Relaxed structures from a DFT study of these cases:
- (3-aminopropyl)triethoxysilane adsorbed on bare Ru(0001)
- the reaction APTES → Si(OEt)2(C3H8N)* + OEt* (APTES = (3-aminopropyl)triethoxysilane) on bare Ru(0001)
- the reaction APTES → C9H22NO3Si* + H* (by C-H scission; APTES = (3-aminopropyl)triethoxysilane) on bare Ru(0001)

They can include metastable forms and reference structures, such as a clean host or a free molecule. Learned potentials proposed many of the starting structures, and made any amorphous part.

A molecule (C9H23NO3Si), relaxed in r2SCAN+rVV10:
37
C9H23NO3Si
N 2.658 1.154 1.806
C 2.104 1.905 0.676
C 2.22 1.104 -0.614
C 1.465 -0.231 -0.585
Si -0.373 -0.091 -0.356
O -0.871 0.316 1.143
C -1.163 -0.589 2.207
C 0.022 -1.459 2.573
O -0.839 1.103 -1.369
C -2.169 1.622 -1.38
C -2.232 2.934 -0.631
O -1.136 -1.509 -0.671
C -0.98 -2.226 -1.892
C -0.173 -3.486 -1.667
H 3.661 1.054 1.692
H 2.518 1.666 2.669
H 1.049 2.097 0.895
H 2.585 2.884 0.527
H 1.845 1.72 -1.435
H 3.283 0.924 -0.819
H 1.862 -0.864 0.214
H 1.647 -0.77 -1.523
H -1.46 0.029 3.058
H -2.021 -1.208 1.924
H 0.904 -0.844 2.758
H 0.251 -2.159 1.767
H -0.203 -2.041 3.469
H -2.865 0.896 -0.942
H -2.452 1.759 -2.428
H -1.537 3.653 -1.068
H -1.966 2.783 0.415
H -3.239 3.354 -0.679
H -1.981 -2.473 -2.258
H -0.506 -1.594 -2.653
H 0.834 -3.242 -1.321
H -0.09 -4.06 -2.592
H -0.651 -4.11 -0.912

A slab (C9H23NO3Ru64Si), relaxed in r2SCAN+rVV10 with the first 32 atoms held:
101
Lattice="10.788 0 0 -5.394 9.3427 0 0 0 30" pbc="T T F"
Ru 0 1.557 6
Ru 2.697 1.557 6
Ru 5.394 1.557 6
Ru 8.091 1.557 6
Ru -1.348 3.893 6
Ru 1.348 3.893 6
Ru 4.045 3.893 6
Ru 6.743 3.893 6
Ru -2.697 6.228 6
Ru 0 6.228 6
Ru 2.697 6.228 6
Ru 5.394 6.228 6
Ru -4.045 8.564 6
Ru -1.348 8.564 6
Ru 1.348 8.564 6
Ru 4.045 8.564 6
Ru 1.348 0.779 8.126
Ru 4.045 0.779 8.126
Ru 6.743 0.779 8.126
Ru 9.44 0.779 8.126
Ru 0 3.114 8.126
Ru 2.697 3.114 8.126
Ru 5.394 3.114 8.126
Ru 8.091 3.114 8.126
Ru -1.348 5.45 8.126
Ru 1.348 5.45 8.126
Ru 4.045 5.45 8.126
Ru 6.743 5.45 8.126
Ru -2.697 7.786 8.126
Ru 0 7.786 8.126
Ru 2.697 7.786 8.126
Ru 5.394 7.786 8.126
Ru -0.001 1.559 10.25
Ru -1.351 3.895 10.244
Ru 1.348 8.564 10.25
Ru 2.694 1.558 10.255
Ru 5.389 1.56 10.257
Ru 8.091 1.557 10.254
Ru 1.346 3.892 10.251
Ru 4.043 3.896 10.253
Ru 6.737 3.897 10.255
Ru -2.703 6.23 10.253
Ru -0.001 6.227 10.254
Ru 2.694 6.231 10.255
Ru 5.392 6.229 10.259
Ru -4.048 8.565 10.251
Ru -1.353 8.566 10.256
Ru 4.041 8.566 10.253
Ru 1.35 0.782 12.308
Ru 4.042 0.782 12.308
Ru 6.743 0.785 12.304
Ru 9.431 0.787 12.302
Ru -0.016 3.125 12.307
Ru 2.697 3.117 12.307
Ru 5.379 3.089 12.301
Ru 8.1 3.083 12.288
Ru 1.342 5.446 12.306
Ru 4.018 5.449 12.306
Ru -1.32 5.455 12.289
Ru -2.679 7.808 12.295
Ru -0.005 7.783 12.302
Ru 2.681 7.794 12.297
Ru 5.38 7.809 12.3
Ru 6.741 5.441 12.369
N 6.978 5.375 14.546
H 5.49 7.776 14.477
H 7.716 4.679 14.643
H 4.111 5.779 14.579
H -3.378 6.259 14.831
H 1.476 0.87 14.87
H -1.676 9.167 15.168
H 1.808 3.284 15.316
H 5.563 4.025 15.291
H -0.548 6.952 15.252
H -0.027 1.625 15.41
C 5.907 5.04 15.515
C 4.734 5.999 15.475
C 5.081 7.484 15.474
H 4.163 8.075 15.568
C 0.984 1.354 15.737
O -2.968 7.777 15.973
C 1.767 2.575 16.149
C -0.574 7.596 16.137
C -1.75 8.536 16.065
H 0.359 8.164 16.158
H 4.089 5.768 16.328
H 2.789 2.307 16.424
H 6.345 5.043 16.521
Si -4.424 8.16 16.639
O 0.882 0.436 16.831
H -1.792 9.194 16.939
H 1.29 3.064 17.001
H -0.625 6.965 17.027
O 6.163 7.462 18.093
H -2.723 7.817 18.85
C -3.749 7.66 19.205
H 1.21 0.408 19.493
H -3.755 6.73 19.778
C -4.205 8.821 20.062
H 5.563 8.653 20.41
H -3.555 8.926 20.933

A slab (C9H23NO3Ru64Si), relaxed in r2SCAN+rVV10 with the first 32 atoms held:
101
Lattice="10.788 0 0 -5.394 9.3427 0 0 0 30" pbc="T T F"
Ru 0 1.557 6
Ru 2.697 1.557 6
Ru 5.394 1.557 6
Ru 8.091 1.557 6
Ru -1.348 3.893 6
Ru 1.348 3.893 6
Ru 4.045 3.893 6
Ru 6.743 3.893 6
Ru -2.697 6.228 6
Ru 0 6.228 6
Ru 2.697 6.228 6
Ru 5.394 6.228 6
Ru -4.045 8.564 6
Ru -1.348 8.564 6
Ru 1.348 8.564 6
Ru 4.045 8.564 6
Ru 1.348 0.779 8.126
Ru 4.045 0.779 8.126
Ru 6.743 0.779 8.126
Ru 9.44 0.779 8.126
Ru 0 3.114 8.126
Ru 2.697 3.114 8.126
Ru 5.394 3.114 8.126
Ru 8.091 3.114 8.126
Ru -1.348 5.45 8.126
Ru 1.348 5.45 8.126
Ru 4.045 5.45 8.126
Ru 6.743 5.45 8.126
Ru -2.697 7.786 8.126
Ru 0 7.786 8.126
Ru 2.697 7.786 8.126
Ru 5.394 7.786 8.126
Ru 1.349 3.89 10.241
Ru 6.741 3.898 10.247
Ru -4.05 8.566 10.249
Ru -1.35 8.567 10.241
Ru 4.044 8.566 10.243
Ru -0.002 1.559 10.254
Ru 2.69 1.559 10.258
Ru 5.392 1.563 10.258
Ru 8.092 1.558 10.254
Ru -1.35 3.892 10.253
Ru 4.043 3.899 10.269
Ru -2.698 6.23 10.254
Ru -0.001 6.229 10.253
Ru 2.697 6.229 10.255
Ru 5.384 6.224 10.266
Ru 1.346 8.564 10.254
Ru 4.065 0.784 12.29
Ru 6.741 0.775 12.308
Ru 9.405 0.79 12.295
Ru -0.011 3.132 12.3
Ru 2.693 3.109 12.289
Ru 5.401 3.106 12.304
Ru 8.095 3.112 12.305
Ru -1.35 5.446 12.302
Ru 1.327 5.444 12.297
Ru 6.759 5.45 12.295
Ru -2.673 7.774 12.286
Ru -0.014 7.791 12.302
Ru 2.688 7.817 12.296
Ru 5.381 7.781 12.29
Ru 1.345 0.768 12.372
Ru 4.032 5.442 12.371
H 5.4 7.839 14.449
H 1.778 5.408 14.523
N 1.367 0.687 14.601
H -2.809 8.334 14.722
H 2.025 1.431 14.819
O 3.809 5.435 14.8
H 7.129 6.065 14.783
H 0.451 1.006 14.91
H 2.532 7.789 14.929
H 4.482 2.109 15.009
H 6.801 1.245 15.192
C 2.482 5.673 15.331
C -3.64 8.777 15.293
C 5.995 7.793 15.389
O 5.753 3.641 15.532
C 6.463 6.358 15.611
Si 5.102 5.11 15.785
C 2.296 7.104 15.755
C 5.121 2.399 15.858
H 1.25 7.271 16.026
C 6.178 1.348 16.087
H 2.301 4.978 16.154
H 5.289 8.115 16.164
H 5.709 0.382 16.285
H -3.253 8.999 16.297
H 7.087 6.29 16.513
H 2.929 7.347 16.612
H 4.485 2.527 16.745
H 6.821 1.614 16.929
O 4.435 5.168 17.288
H 6.177 4.49 18.205
C 5.21 4.942 18.461
H 5.972 6.954 18.622
H 4.669 4.217 19.078
C 5.408 6.236 19.221
H 4.443 6.681 19.466
H 5.955 6.057 20.148

A slab (C9H23NO3Ru64Si), relaxed in r2SCAN+rVV10 with the first 32 atoms held:
101
Lattice="10.788 0 0 -5.394 9.3427 0 0 0 30" pbc="T T F"
Ru 0 1.557 6
Ru 2.697 1.557 6
Ru 5.394 1.557 6
Ru 8.091 1.557 6
Ru -1.348 3.893 6
Ru 1.348 3.893 6
Ru 4.045 3.893 6
Ru 6.743 3.893 6
Ru -2.697 6.228 6
Ru 0 6.228 6
Ru 2.697 6.228 6
Ru 5.394 6.228 6
Ru -4.045 8.564 6
Ru -1.348 8.564 6
Ru 1.348 8.564 6
Ru 4.045 8.564 6
Ru 1.348 0.779 8.126
Ru 4.045 0.779 8.126
Ru 6.743 0.779 8.126
Ru 9.44 0.779 8.126
Ru 0 3.114 8.126
Ru 2.697 3.114 8.126
Ru 5.394 3.114 8.126
Ru 8.091 3.114 8.126
Ru -1.348 5.45 8.126
Ru 1.348 5.45 8.126
Ru 4.045 5.45 8.126
Ru 6.743 5.45 8.126
Ru -2.697 7.786 8.126
Ru 0 7.786 8.126
Ru 2.697 7.786 8.126
Ru 5.394 7.786 8.126
Ru 2.692 1.557 10.245
Ru -0.002 6.232 10.235
Ru 5.393 6.233 10.242
Ru 1.344 8.565 10.246
Ru -0.002 1.559 10.273
Ru 5.393 1.555 10.257
Ru 8.096 1.558 10.253
Ru -1.349 3.891 10.257
Ru 1.346 3.893 10.26
Ru 4.041 3.893 10.25
Ru 6.743 3.892 10.26
Ru -2.698 6.229 10.254
Ru 2.693 6.229 10.254
Ru -4.05 8.57 10.251
Ru -1.35 8.565 10.251
Ru 4.047 8.569 10.265
Ru 1.369 0.792 12.294
Ru 4.057 0.799 12.296
Ru 6.716 0.782 12.295
Ru 2.719 3.114 12.296
Ru 5.385 3.112 12.308
Ru 8.055 3.146 12.293
Ru -1.354 5.45 12.28
Ru 6.734 5.422 12.294
Ru 1.353 5.479 12.292
Ru 4.047 5.456 12.3
Ru 0.02 7.786 12.296
Ru 2.681 7.757 12.292
Ru 5.373 7.767 12.29
Ru 9.433 0.762 12.355
Ru 0.007 3.143 12.356
Ru -2.715 7.783 12.355
H 7.361 0.466 14.596
H 1.906 0.869 14.628
N -2.721 7.717 14.569
O 9.373 0.837 14.713
O -0.143 3.186 14.691
H -0.401 5.203 14.697
H 5.96 7.864 14.675
H -2.211 6.858 14.754
H -2.101 8.484 14.818
H 2.003 4.734 15.13
H 3.142 7.676 15.14
C 8.139 0.435 15.371
C -0.104 4.434 15.423
C -3.975 7.761 15.364
Si -0.253 1.731 15.463
C 1.413 0.938 15.615
H 6.686 6.804 15.875
C 2.877 8.387 15.931
C 1.279 4.725 15.951
H 7.891 1.171 16.136
H 2.031 1.678 16.139
H -0.856 4.388 16.217
C -3.967 8.923 16.342
H 1.291 5.711 16.423
H 1.918 8.079 16.357
H 1.597 3.988 16.693
H 3.635 8.346 16.718
O -0.85 1.981 16.966
H -4.83 8.821 17.008
H -3.079 8.842 16.981
H 0.872 1.866 18.121
C -0.172 2.194 18.194
H -0.164 3.269 18.408
H 9.918 0.367 19.096
C 9.903 1.44 19.295
H 8.863 1.761 19.363
H -0.401 1.622 20.257

A slab (C9H23NO3Ru64Si), relaxed in r2SCAN+rVV10 with the first 32 atoms held:
101
Lattice="10.788 0 0 -5.394 9.3427 0 0 0 30" pbc="T T F"
Ru 0 1.557 6
Ru 2.697 1.557 6
Ru 5.394 1.557 6
Ru 8.091 1.557 6
Ru -1.348 3.893 6
Ru 1.348 3.893 6
Ru 4.045 3.893 6
Ru 6.743 3.893 6
Ru -2.697 6.228 6
Ru 0 6.228 6
Ru 2.697 6.228 6
Ru 5.394 6.228 6
Ru -4.045 8.564 6
Ru -1.348 8.564 6
Ru 1.348 8.564 6
Ru 4.045 8.564 6
Ru 1.348 0.779 8.126
Ru 4.045 0.779 8.126
Ru 6.743 0.779 8.126
Ru 9.44 0.779 8.126
Ru 0 3.114 8.126
Ru 2.697 3.114 8.126
Ru 5.394 3.114 8.126
Ru 8.091 3.114 8.126
Ru -1.348 5.45 8.126
Ru 1.348 5.45 8.126
Ru 4.045 5.45 8.126
Ru 6.743 5.45 8.126
Ru -2.697 7.786 8.126
Ru 0 7.786 8.126
Ru 2.697 7.786 8.126
Ru 5.394 7.786 8.126
Ru 1.349 3.89 10.244
Ru 6.742 3.9 10.248
Ru -1.35 8.567 10.243
Ru 4.043 8.566 10.246
Ru -0.002 1.559 10.254
Ru 2.692 1.56 10.258
Ru 5.39 1.558 10.253
Ru 8.091 1.558 10.252
Ru -1.35 3.892 10.253
Ru 4.041 3.901 10.271
Ru -2.7 6.229 10.255
Ru 0 6.229 10.252
Ru 2.698 6.229 10.256
Ru 5.386 6.223 10.266
Ru -4.048 8.566 10.25
Ru 1.347 8.564 10.254
Ru 4.066 0.781 12.29
Ru 6.744 0.771 12.301
Ru 9.402 0.793 12.296
Ru -0.014 3.133 12.298
Ru 2.697 3.118 12.292
Ru 5.388 3.109 12.312
Ru 8.104 3.115 12.301
Ru -1.354 5.445 12.304
Ru 1.334 5.44 12.303
Ru 6.757 5.454 12.3
Ru -2.677 7.768 12.289
Ru -0.015 7.795 12.299
Ru 2.691 7.814 12.296
Ru 5.382 7.776 12.293
Ru 1.348 0.772 12.368
Ru 4.034 5.452 12.353
H 5.357 2.986 14.54
H 1.742 5.334 14.533
H 5.367 7.874 14.467
N 1.405 0.716 14.589
H -2.854 8.302 14.723
H 2.104 1.428 14.789
H 0.512 1.082 14.914
H 6.894 6.017 14.939
H 2.172 7.801 14.905
O 3.703 5.641 15.046
H 6.474 0.926 15.321
H 6.91 3.363 15.314
C -3.654 8.798 15.295
C 2.31 5.715 15.403
C 5.934 7.882 15.425
C 5.903 2.977 15.512
C 1.906 7.129 15.732
C 6.321 6.447 15.777
H 0.822 7.189 15.863
C 5.946 1.565 16.034
H 4.935 1.17 16.159
H 2.101 5.03 16.23
Si 4.853 5.396 16.204
H 5.223 8.297 16.15
H -3.247 9.017 16.29
O 5.219 3.821 16.429
H 6.997 6.435 16.642
H 2.402 7.473 16.641
H 6.462 1.525 16.996
O 4.192 5.875 17.619
H 4.166 4.178 18.798
H 6.516 4.98 18.786
C 4.378 5.248 18.885
C 5.776 5.465 19.425
H 6.005 6.53 19.483
H 3.636 5.688 19.556
H 5.864 5.038 20.427

A slab (C9H23NO3Ru64Si), relaxed in r2SCAN+rVV10 with the first 32 atoms held:
101
Lattice="10.788 0 0 -5.394 9.3427 0 0 0 30" pbc="T T F"
Ru 0 1.557 6
Ru 2.697 1.557 6
Ru 5.394 1.557 6
Ru 8.091 1.557 6
Ru -1.348 3.893 6
Ru 1.348 3.893 6
Ru 4.045 3.893 6
Ru 6.743 3.893 6
Ru -2.697 6.228 6
Ru 0 6.228 6
Ru 2.697 6.228 6
Ru 5.394 6.228 6
Ru -4.045 8.564 6
Ru -1.348 8.564 6
Ru 1.348 8.564 6
Ru 4.045 8.564 6
Ru 1.348 0.779 8.126
Ru 4.045 0.779 8.126
Ru 6.743 0.779 8.126
Ru 9.44 0.779 8.126
Ru 0 3.114 8.126
Ru 2.697 3.114 8.126
Ru 5.394 3.114 8.126
Ru 8.091 3.114 8.126
Ru -1.348 5.45 8.126
Ru 1.348 5.45 8.126
Ru 4.045 5.45 8.126
Ru 6.743 5.45 8.126
Ru -2.697 7.786 8.126
Ru 0 7.786 8.126
Ru 2.697 7.786 8.126
Ru 5.394 7.786 8.126
Ru 5.394 1.557 10.242
Ru -1.35 3.895 10.248
Ru -2.695 6.23 10.235
Ru 2.695 6.233 10.244
Ru 1.352 8.564 10.249
Ru -0.008 1.552 10.254
Ru 2.691 1.558 10.259
Ru 8.091 1.555 10.268
Ru 1.344 3.896 10.254
Ru 4.044 3.896 10.251
Ru 6.741 3.897 10.254
Ru -0.003 6.229 10.25
Ru 5.391 6.233 10.261
Ru -4.052 8.564 10.258
Ru -1.353 8.566 10.252
Ru 4.043 8.567 10.273
Ru 1.386 0.791 12.294
Ru 4.017 0.802 12.292
Ru 6.734 0.802 12.291
Ru 0.006 3.135 12.296
Ru 2.694 3.122 12.307
Ru 5.391 3.112 12.3
Ru 8.074 3.142 12.296
Ru -1.363 5.434 12.298
Ru 1.358 5.432 12.296
Ru 4.026 5.433 12.298
Ru 6.76 5.434 12.29
Ru -2.7 7.795 12.281
Ru 2.692 7.759 12.291
Ru 9.422 0.79 12.356
Ru -0.002 7.802 12.35
Ru 5.402 7.77 12.358
H 6.592 0.26 14.581
H -0.332 2.626 14.628
H -3.617 6.644 14.629
N -0.006 7.861 14.558
H 2.536 7.299 14.747
O 5.507 7.808 14.716
O 9.541 0.794 14.783
H 0.422 6.969 14.795
H -0.989 7.791 14.8
H 7.994 2.974 14.917
H 5.209 5.213 15.293
C 0.639 8.975 15.297
C -0.899 2.066 15.387
C 6.46 6.956 15.406
Si 4.38 8.687 15.538
H 5.253 0.268 15.72
C 2.804 7.728 15.731
C 8.648 2.818 15.785
C 5.801 5.754 16.036
H -3.8 7.569 16.141
H -0.226 1.889 16.229
H -1.862 3.803 16.171
H 3.081 6.849 16.323
H 6.574 5.074 16.405
C 1.6 8.463 16.355
H 8.075 2.287 16.551
H 5.166 6.035 16.879
H 1.057 7.794 17.033
O 5.092 8.947 16.988
H 1.917 9.316 16.964
H 9.107 0.786 18.002
C 9.936 0.097 18.201
H 3.274 7.746 18.642
H -0.065 0.678 18.691
C 4.089 8.308 19.1
H 4.917 7.623 19.288
H 3.739 8.701 20.057

A slab (C9H23NO3Ru64Si), relaxed in r2SCAN+rVV10 with the first 32 atoms held:
101
Lattice="10.788 0 0 -5.394 9.3427 0 0 0 30" pbc="T T F"
Ru 0 1.557 6
Ru 2.697 1.557 6
Ru 5.394 1.557 6
Ru 8.091 1.557 6
Ru -1.348 3.893 6
Ru 1.348 3.893 6
Ru 4.045 3.893 6
Ru 6.743 3.893 6
Ru -2.697 6.228 6
Ru 0 6.228 6
Ru 2.697 6.228 6
Ru 5.394 6.228 6
Ru -4.045 8.564 6
Ru -1.348 8.564 6
Ru 1.348 8.564 6
Ru 4.045 8.564 6
Ru 1.348 0.779 8.126
Ru 4.045 0.779 8.126
Ru 6.743 0.779 8.126
Ru 9.44 0.779 8.126
Ru 0 3.114 8.126
Ru 2.697 3.114 8.126
Ru 5.394 3.114 8.126
Ru 8.091 3.114 8.126
Ru -1.348 5.45 8.126
Ru 1.348 5.45 8.126
Ru 4.045 5.45 8.126
Ru 6.743 5.45 8.126
Ru -2.697 7.786 8.126
Ru 0 7.786 8.126
Ru 2.697 7.786 8.126
Ru 5.394 7.786 8.126
Ru -2.706 6.227 10.216
Ru -0.02 6.227 10.227
Ru 2.71 6.237 10.218
Ru 1.354 8.567 10.236
Ru -0.006 1.562 10.272
Ru 2.695 1.566 10.271
Ru 5.396 1.554 10.266
Ru 8.081 1.553 10.256
Ru -1.342 3.893 10.269
Ru 1.346 3.886 10.25
Ru 4.04 3.886 10.256
Ru 6.732 3.892 10.264
Ru 5.398 6.219 10.257
Ru -4.038 8.578 10.266
Ru -1.364 8.583 10.259
Ru 4.038 8.578 10.251
Ru 1.34 0.753 12.31
Ru 4.017 0.777 12.297
Ru 9.45 0.768 12.297
Ru 5.404 3.125 12.303
Ru 8.068 3.083 12.289
Ru 6.727 5.445 12.336
Ru -1.382 5.464 12.301
Ru 1.347 5.477 12.268
Ru 4.069 5.463 12.282
Ru -2.704 7.811 12.337
Ru 0.01 7.784 12.263
Ru 2.73 7.756 12.28
Ru 5.352 7.818 12.29
Ru 6.732 0.727 12.401
Ru -0.03 3.115 12.36
Ru 2.724 3.111 12.365
O -2.716 6.242 13.818
Si 1.385 4.696 14.428
H 0.093 7.861 14.428
N 6.658 0.281 14.632
O 2.633 3.549 14.658
O 0.077 3.616 14.666
H 2.598 7.319 14.694
H 6.069 1.046 14.947
H 9.164 1.679 14.864
H 4.665 3.726 14.888
H 7.594 0.461 14.985
C -2.766 6.227 15.243
C 0.768 8.331 15.176
H 3.882 1.37 15.307
H 0.812 1.797 15.318
H 5.879 6.359 15.344
H -4.08 7.92 15.402
C 3.778 3.499 15.5
C 1.886 7.365 15.539
H -2.7 5.178 15.559
H -1.879 6.757 15.609
C 0.122 2.58 15.657
C 6.755 6.881 15.741
C 9.524 2.018 15.845
C 1.381 5.944 15.884
C 3.885 2.119 16.108
H 0.132 8.518 16.051
H 8.83 2.774 16.22
H 0.34 5.992 16.229
H 3.701 4.273 16.273
H 2.449 7.787 16.381
H 9.545 1.168 16.534
H 0.512 3.001 16.593
H 4.807 2.028 16.691
H 1.951 5.548 16.731
H 3.04 1.907 16.766
H 6.721 6.859 16.834

A slab (C9H23NO3Ru64Si), relaxed in r2SCAN+rVV10 with the first 32 atoms held:
101
Lattice="10.788 0 0 -5.394 9.3427 0 0 0 30" pbc="T T F"
Ru 0 1.557 6
Ru 2.697 1.557 6
Ru 5.394 1.557 6
Ru 8.091 1.557 6
Ru -1.348 3.893 6
Ru 1.348 3.893 6
Ru 4.045 3.893 6
Ru 6.743 3.893 6
Ru -2.697 6.228 6
Ru 0 6.228 6
Ru 2.697 6.228 6
Ru 5.394 6.228 6
Ru -4.045 8.564 6
Ru -1.348 8.564 6
Ru 1.348 8.564 6
Ru 4.045 8.564 6
Ru 1.348 0.779 8.126
Ru 4.045 0.779 8.126
Ru 6.743 0.779 8.126
Ru 9.44 0.779 8.126
Ru 0 3.114 8.126
Ru 2.697 3.114 8.126
Ru 5.394 3.114 8.126
Ru 8.091 3.114 8.126
Ru -1.348 5.45 8.126
Ru 1.348 5.45 8.126
Ru 4.045 5.45 8.126
Ru 6.743 5.45 8.126
Ru -2.697 7.786 8.126
Ru 0 7.786 8.126
Ru 2.697 7.786 8.126
Ru 5.394 7.786 8.126
Ru 2.688 1.546 10.244
Ru -1.354 3.898 10.243
Ru -2.697 6.231 10.249
Ru -0.002 6.233 10.226
Ru 5.393 6.237 10.237
Ru -4.054 8.568 10.246
Ru 1.348 8.566 10.242
Ru -0.001 1.56 10.266
Ru 5.396 1.556 10.261
Ru 8.093 1.557 10.253
Ru 1.349 3.895 10.259
Ru 4.036 3.895 10.268
Ru 6.738 3.889 10.253
Ru 2.692 6.228 10.261
Ru -1.351 8.565 10.251
Ru 4.048 8.569 10.256
Ru 1.381 0.806 12.344
Ru 4.094 0.787 12.293
Ru 6.732 0.78 12.296
Ru 9.437 0.764 12.341
Ru 2.726 3.082 12.34
Ru 5.408 3.111 12.303
Ru 8.049 3.14 12.281
Ru -0.036 3.177 12.325
Ru 6.729 5.418 12.281
Ru -1.356 5.452 12.264
Ru 1.339 5.499 12.313
Ru 4.07 5.486 12.329
Ru -2.704 7.769 12.342
Ru 0.037 7.787 12.285
Ru 2.686 7.782 12.295
Ru 5.375 7.761 12.285
H 2.715 4.689 13.358
C 1.831 1.388 14.373
H 2.269 2.425 14.378
N -2.619 7.489 14.522
O 9.68 0.755 14.605
O -0.147 3.277 14.603
H -3.064 6.581 14.644
H -1.643 4.657 14.747
H -1.623 7.356 14.694
H 3.757 0.43 14.757
H 7.657 0.558 14.832
H 0.519 5.862 15.033
Si 0.169 1.713 15.065
H 3.346 7.655 15.089
C 2.758 0.518 15.223
C -0.856 4.246 15.397
H -4.26 8.427 15.376
C 8.547 0.422 15.455
C -3.171 8.459 15.482
C 0.085 5.323 15.882
C 3.273 8.343 15.938
H 2.945 1.004 16.19
H -1.347 3.727 16.227
H 8.512 1.131 16.284
H 0.9 4.905 16.474
H -0.462 6.036 16.509
H -2.926 8.136 16.502
H 2.386 8.074 16.518
H 4.155 8.219 16.57
O 0.056 1.607 16.705
H 1.791 2.687 17.102
C 0.915 2.277 17.622
H 0.366 3.124 18.05
H 1.903 0.488 18.297
C 1.339 1.323 18.714
H 0.463 0.922 19.226
H 1.967 1.834 19.446

A slab (C9H23NO3Ru64Si), relaxed in r2SCAN+rVV10 with the first 32 atoms held:
101
Lattice="10.788 0 0 -5.394 9.3427 0 0 0 30" pbc="T T F"
Ru 0 1.557 6
Ru 2.697 1.557 6
Ru 5.394 1.557 6
Ru 8.091 1.557 6
Ru -1.348 3.893 6
Ru 1.348 3.893 6
Ru 4.045 3.893 6
Ru 6.743 3.893 6
Ru -2.697 6.228 6
Ru 0 6.228 6
Ru 2.697 6.228 6
Ru 5.394 6.228 6
Ru -4.045 8.564 6
Ru -1.348 8.564 6
Ru 1.348 8.564 6
Ru 4.045 8.564 6
Ru 1.348 0.779 8.126
Ru 4.045 0.779 8.126
Ru 6.743 0.779 8.126
Ru 9.44 0.779 8.126
Ru 0 3.114 8.126
Ru 2.697 3.114 8.126
Ru 5.394 3.114 8.126
Ru 8.091 3.114 8.126
Ru -1.348 5.45 8.126
Ru 1.348 5.45 8.126
Ru 4.045 5.45 8.126
Ru 6.743 5.45 8.126
Ru -2.697 7.786 8.126
Ru 0 7.786 8.126
Ru 2.697 7.786 8.126
Ru 5.394 7.786 8.126
Ru 1.352 3.887 10.243
Ru -0.002 6.228 10.248
Ru -4.049 8.566 10.245
Ru -1.35 8.57 10.243
Ru 4.045 8.566 10.24
Ru 0 1.558 10.257
Ru 2.69 1.56 10.259
Ru 5.39 1.567 10.266
Ru 8.089 1.558 10.25
Ru -1.351 3.89 10.252
Ru 4.043 3.895 10.275
Ru 6.738 3.896 10.256
Ru -2.698 6.23 10.252
Ru 2.695 6.231 10.251
Ru 5.384 6.222 10.259
Ru 1.347 8.567 10.254
Ru 4.056 0.773 12.291
Ru 6.748 0.759 12.301
Ru 9.402 0.788 12.297
Ru -0.007 3.132 12.304
Ru 2.672 3.102 12.29
Ru 8.117 3.112 12.296
Ru -1.35 5.44 12.299
Ru 1.321 5.447 12.29
Ru 6.771 5.464 12.291
Ru -2.668 7.779 12.28
Ru -0.007 7.79 12.299
Ru 2.688 7.823 12.292
Ru 5.374 7.781 12.281
Ru 1.344 0.75 12.381
Ru 5.401 3.121 12.359
Ru 4.007 5.455 12.355
H 5.377 7.681 14.443
N 1.333 0.524 14.622
H 1.765 5.381 14.565
H 7.215 5.945 14.586
O 5.55 3.391 14.749
O 3.811 5.398 14.678
H -2.802 8.192 14.656
H 0.393 0.781 14.916
H 4.326 1.01 14.946
H 1.948 1.285 14.898
H 6.695 1.712 14.921
H 2.561 7.707 15.108
C 2.529 5.572 15.334
C 6.025 7.578 15.341
C -3.633 8.596 15.259
Si 5.165 4.847 15.435
C 6.519 6.13 15.427
C 5.964 2.25 15.537
C 4.785 1.372 15.875
C 2.392 6.961 15.894
H 2.424 4.803 16.103
H 5.357 7.826 16.175
H 7.137 5.986 16.325
H 1.375 7.103 16.271
H -3.226 8.789 16.26
H 5.12 0.499 16.442
H 6.474 2.602 16.44
H 4.044 1.922 16.461
H 3.098 7.133 16.711
O 4.705 4.535 16.979
H 6.488 4.444 18.039
C 5.445 4.757 18.171
H 5.453 5.829 18.403
H 4.815 2.907 19.064
C 4.806 3.974 19.294
H 3.77 4.287 19.433
H 5.348 4.134 20.228
